Relaxed crystal structures

Y7In3N2 (I4/mmm), relaxed in PBEsol:
{"group": "I4/mmm", "cell": {"a": 4.715, "c": 25.235}, "sites": [["Y", "2a", 0, 0, 0], ["Y", "8g", 0, 0.5, 0.0956], ["Y", "4e", 0, 0, 0.1965], ["In", "2b", 0, 0, 0.5], ["In", "4e", 0, 0, 0.3205], ["N", "4e", 0, 0, 0.0956]]}

Y7In3N2 (Cmmm), relaxed in PBEsol:
{"group": "Cmmm", "cell": {"a": 4.789, "b": 23.959, "c": 4.687}, "sites": [["Y", "2a", 0, 0, 0], ["Y", "4i", 0, 0.1992, 0], ["Y", "4i", 0, 0.3981, 0], ["Y", "4j", 0, 0.097, 0.5], ["In", "2c", 0.5, 0, 0.5], ["In", "4j", 0, 0.3052, 0.5], ["N", "4i", 0, 0.0998, 0]]}
